Relaxed point defects in AlTaO4 (C2/m)

Each is one defect in a periodic cell, named by the atoms that it adds and removes. Nearby atoms may have rearranged, and its site needn't be the most stable one. Unless it was free, the lattice is the bulk crystal's, which may come from another functional.

One interstitial N atom (Al12NO48Ta12, net moment 1 μB), relaxed in r2SCAN with the lattice free:
73
Lattice="-4.0991 -5.6633 -6.2007 4.1411 -5.6717 6.1803 -7.9512 -16.9617 6.1245" pbc="T T T"
O -8.238 -15.121 -2.304
O -6.035 -13.241 -2.307
O -2.205 -9.445 -2.222
O -2.208 -5.665 -2.233
Al -1.831 -7.556 -2.001
Al -1.833 -3.778 -1.996
O -3.771 -11.34 -1.861
O -3.781 -7.558 -1.881
Ta -4.27 -9.448 -1.685
N -7.742 -16.981 -0.288
O -1.639 -11.338 -0.201
O -1.671 -7.548 -0.183
O -1.682 -3.784 -0.178
O -6.867 -16.045 0.105
O -4.397 -13.252 0.106
O -4.411 -9.428 0.119
Ta -7.821 -20.706 1.578
Ta -1.774 -15.114 1.606
Ta -1.78 -11.338 1.604
Ta -1.788 -7.561 1.623
Ta -7.775 -16.889 1.715
O -8.303 -18.822 1.768
O -2.292 -13.228 1.779
O -2.294 -9.452 1.792
O -2.288 -5.672 1.827
Al -10.261 -22.624 1.92
Al -4.193 -17.024 1.938
Al -4.251 -13.259 1.909
Al -4.254 -9.424 1.927
O -9.888 -20.728 2.146
O -3.882 -11.34 2.123
O -3.856 -15.137 2.162
O -6.073 -13.24 2.201
O 0.003 -11.329 2.223
O 0.003 -7.561 2.231
O -0.028 -3.78 2.24
O -5.99 -17.09 2.31
O -7.956 -24.525 3.863
O -7.958 -20.743 3.864
O -7.957 -16.974 3.873
O -1.917 -15.104 3.874
O -4.134 -13.233 3.879
O -1.936 -11.368 3.857
O -4.078 -17.004 3.957
Al -3.787 -11.358 4.015
O 1.927 -7.564 3.961
O -5.69 -22.679 4.218
Al -3.711 -18.906 4.16
Al -3.735 -15.113 4.156
Al 2.285 -5.674 4.193
O -5.658 -18.906 4.332
O -5.692 -15.12 4.299
O 0.35 -9.462 4.32
Ta -6.169 -20.791 4.47
Ta -6.147 -17.018 4.507
Ta -6.208 -13.232 4.476
Ta -0.15 -11.348 4.504
Ta -0.148 -7.574 4.504
O -3.584 -18.886 5.98
O -3.587 -15.065 5.972
O -6.271 -24.526 6.263
O -6.284 -20.806 6.28
O -6.305 -16.987 6.309
O -0.239 -11.387 6.315
Ta -3.723 -18.84 7.782
O -4.202 -16.954 7.973
Al -6.113 -24.501 8.086
Al -6.162 -20.751 8.107
O -4.254 -20.717 8.064
O -5.8 -18.844 8.343
O -5.77 -22.631 8.363
O -1.934 -15.075 8.392
O 0.278 -13.228 8.374
